Relaxed structures: C2/c ZnSiO3(100) on I41/amd NbBO4(110)

1 cell of ZnSiO3(100) on 2 of NbBO4(110), with [001] along [1-1-1]; the film is strained by +4.1% and −3.8% in the plane and +0.3% along its normal. The learned potential PET-MAD placed the film on the substrate, for up to three pairs of terminations. DFT then relaxed up to 6 Å on each side of the interface, with the rest of the substrate held and the rest of the film rigid, and the same atoms of each slab alone.

The interface (16 B, 16 Nb, 112 O, 16 Si and 16 Zn atoms), relaxed in r2SCAN+rVV10:
176
Lattice="5.1801 0 0 0.6216 9.3035 0 0 0 50.4" pbc="T T F"
O 3.9 1.044 7.198
O 4.199 3.604 7.189
O 1.621 5.696 7.198
O 1.92 8.256 7.189
B 4.041 2.324 7.942
B 1.762 6.976 7.942
Nb 2.589 0.001 8.167
Nb 5.49 4.652 8.167
O 2.803 2.059 8.805
O 5.266 2.601 8.822
O 0.524 6.711 8.805
O 2.986 7.253 8.822
O 1.191 0.373 9.522
O 1.706 4.284 9.529
O 4.091 5.024 9.522
O 4.607 8.935 9.529
B 5.18 0.001 10.315
Nb 1.45 2.327 10.28
B 2.9 4.652 10.315
Nb 4.351 6.979 10.28
O 5.029 1.22 11.087
O 3.057 3.431 11.082
O 2.75 5.872 11.087
O 0.777 8.082 11.082
O 2.434 1.226 11.698
O 0.468 3.427 11.699
O 5.335 5.878 11.698
O 3.369 8.079 11.699
B 2.59 0 12.484
Nb 4.04 2.326 12.484
B 0.311 4.652 12.484
Nb 1.761 6.978 12.484
O 3.764 0.398 13.269
O 4.317 4.254 13.269
O 1.485 5.049 13.269
O 2.038 8.906 13.269
O 0.277 1.928 13.896
O 2.624 2.723 13.896
O 3.178 6.58 13.896
O 5.525 7.375 13.896
Nb 0 0 14.681
B 1.45 2.326 14.681
Nb 2.901 4.652 14.681
B 4.351 6.978 14.681
O 1.61 1.097 15.467
O 1.291 3.555 15.467
O 4.511 5.749 15.467
O 4.192 8.207 15.467
O 4.2 1.097 16.094
O 3.881 3.555 16.094
O 1.921 5.749 16.094
O 1.602 8.207 16.094
Nb 2.59 0 16.879
B 4.04 2.326 16.879
Nb 0.311 4.652 16.879
B 1.761 6.978 16.879
O 2.867 1.928 17.665
O 5.214 2.723 17.665
O 0.587 6.58 17.665
O 2.935 7.375 17.665
O 1.174 0.398 18.291
O 1.727 4.254 18.291
O 4.075 5.049 18.291
O 4.628 8.906 18.291
B 0 0 19.077
Nb 1.45 2.326 19.077
B 2.901 4.652 19.077
Nb 4.351 6.978 19.077
O 5.025 1.226 19.866
O 3.055 3.427 19.87
O 2.748 5.877 19.87
O 0.778 8.078 19.866
O 2.431 1.225 20.498
O 0.466 3.43 20.496
O 5.339 5.874 20.496
O 3.374 8.079 20.499
B 2.592 0 21.273
Nb 4.041 2.319 21.279
B 0.313 4.652 21.26
Nb 1.763 6.986 21.279
O 3.778 0.39 22.057
O 4.303 4.271 22.06
O 1.503 5.036 22.061
O 2.027 8.915 22.056
O 0.214 2.028 22.742
O 5.59 7.278 22.742
O 2.673 2.643 22.755
O 3.131 6.664 22.762
Nb 0.003 0.001 23.433
Nb 2.905 4.654 23.399
B 1.442 2.294 23.578
B 4.366 7.012 23.583
O 1.347 1.048 24.336
O 1.513 3.59 24.338
O 4.297 5.715 24.341
O 4.465 8.26 24.34
Zn 1.153 3.583 26.289
Zn 4.731 5.679 26.282
O 4.322 3.804 26.682
O 1.561 5.464 26.681
O 2.743 0.072 26.967
O 0.771 9.249 26.989
O 1.55 2.28 27.425
O 4.383 7.032 27.384
Si 4.601 8.579 27.618
Si 1.431 0.721 27.655
Si 4.225 3.78 28.347
Si 1.648 5.496 28.35
O 2.886 4.552 28.794
O 5.473 4.727 28.859
O 4.306 2.375 29.12
O 1.897 6.903 29.087
O 1.423 0.557 29.279
O 4.577 8.698 29.252
Zn 3.537 7.1 30.085
Zn 3.151 1.004 30.203
Zn 0.6 2.139 30.322
Zn 0.986 8.27 30.368
O 2.21 2.398 31.343
O 4.978 6.797 31.314
O 4.737 0.789 31.413
O 2.647 8.375 31.4
O 1.51 4.88 31.55
O 4.095 4.314 31.598
Si 2.615 3.798 32.05
Si 5.24 5.392 32.076
Si 4.689 0.724 33.033
Si 2.685 8.434 33.008
O 3.205 0.213 33.485
O 1.233 8.942 33.532
O 5.086 2.142 33.699
O 2.567 3.785 33.689
O 5.28 5.413 33.701
O 2.937 7.013 33.719
Zn 1.502 2.38 34.72
Zn 1.774 5.599 34.728
Zn 4.134 3.574 34.902
Zn 4.406 6.794 34.911
O 2.971 2.161 35.91
O 0.627 3.762 35.929
O 3.341 5.388 35.942
O 0.823 7.032 35.932
O 4.67 0.228 36.097
O 2.697 8.966 36.145
Si 3.221 0.74 36.623
Si 1.217 8.45 36.597
Si 0.665 3.782 37.555
Si 3.291 5.375 37.58
O 1.807 4.865 38.032
O 4.394 4.291 38.079
O 3.261 0.761 38.248
O 3.688 6.794 38.245
O 1.168 8.437 38.236
O 0.918 2.361 38.266
Zn 4.939 0.991 39.239
Zn 5.252 7.054 39.311
Zn 2.721 8.248 39.442
Zn 2.346 2.124 39.506
O 3.991 2.365 40.385
O 1.277 0.681 40.519
O 3.425 4.879 40.539
O 1.56 6.734 40.482
O 0.823 4.125 40.585
O 4.308 8.332 40.567
Si 1.936 5.254 41.029
Si 4.452 3.732 41.126
Si 1.135 0.71 42.162
Si 4.343 8.443 42.196
O 4.775 0.349 42.555
O 2.714 8.674 42.648
O 4.484 3.703 42.707
O 1.944 5.286 42.671
O 1.787 1.931 42.901
Zn 1.51 7.112 42.948
O 4.828 7.178 43.024
Zn 1.115 3.612 43.191

The strained slab of C2/c ZnSiO3(100) alone (48 O, 16 Si and 16 Zn atoms), relaxed in r2SCAN+rVV10:
80
Lattice="5.1801 0 0 0.6216 9.3035 0 0 0 30.24" pbc="T T F"
Zn 2.208 3.528 6.831
Zn 4.821 5.65 6.788
O 4.119 7.273 6.994
O 1.035 2.216 7.133
O 4.03 3.936 7.179
O 1.505 5.341 7.183
O 2.939 0.463 7.282
O 0.947 9.009 7.286
Si 4.615 8.605 7.709
Si 1.423 0.8 7.774
Si 4.109 3.826 8.829
Si 1.546 5.432 8.826
O 2.607 4.284 9.3
O 5.203 4.971 9.275
O 1.473 0.756 9.422
O 4.589 8.517 9.373
O 4.362 2.409 9.498
O 1.952 6.832 9.468
Zn 3.173 0.938 10.412
Zn 3.568 7.125 10.433
Zn 0.986 8.29 10.59
Zn 0.643 2.1 10.68
O 5.002 6.82 11.637
O 4.728 0.729 11.667
O 2.246 2.368 11.661
O 2.646 8.437 11.654
O 1.506 4.876 11.821
O 4.091 4.31 11.869
Si 2.611 3.794 12.321
Si 5.236 5.388 12.347
Si 4.684 0.72 13.304
Si 2.68 8.43 13.279
O 3.201 0.209 13.756
O 1.229 8.939 13.803
O 5.082 2.138 13.969
O 2.562 3.782 13.96
O 5.276 5.41 13.972
O 2.933 7.009 13.99
Zn 1.498 2.377 14.99
Zn 1.77 5.595 14.998
Zn 4.129 3.571 15.173
Zn 4.402 6.79 15.182
O 2.966 2.157 16.181
O 0.623 3.759 16.2
O 3.337 5.384 16.213
O 0.818 7.028 16.203
O 4.666 0.224 16.368
O 2.693 8.962 16.416
Si 3.217 0.737 16.894
Si 1.212 8.446 16.868
Si 0.661 3.779 17.826
Si 3.286 5.372 17.851
O 4.389 4.287 18.35
O 1.803 4.861 18.303
O 3.256 0.758 18.519
O 0.913 2.358 18.537
O 3.684 6.79 18.516
O 1.164 8.434 18.507
Zn 4.935 0.988 19.51
Zn 5.247 7.051 19.582
Zn 2.717 8.244 19.713
Zn 2.342 2.121 19.777
O 3.987 2.361 20.656
O 1.273 0.677 20.79
O 3.421 4.876 20.81
O 1.556 6.73 20.753
O 4.304 8.329 20.837
O 0.819 4.122 20.856
Si 1.932 5.251 21.3
Si 4.448 3.728 21.397
Si 1.131 0.706 22.433
Si 4.339 8.439 22.466
O 4.771 0.345 22.826
O 1.94 5.283 22.942
O 2.709 8.67 22.919
O 4.479 3.7 22.978
O 1.783 1.927 23.172
Zn 1.506 7.108 23.219
O 4.824 7.175 23.295
Zn 1.111 3.609 23.462
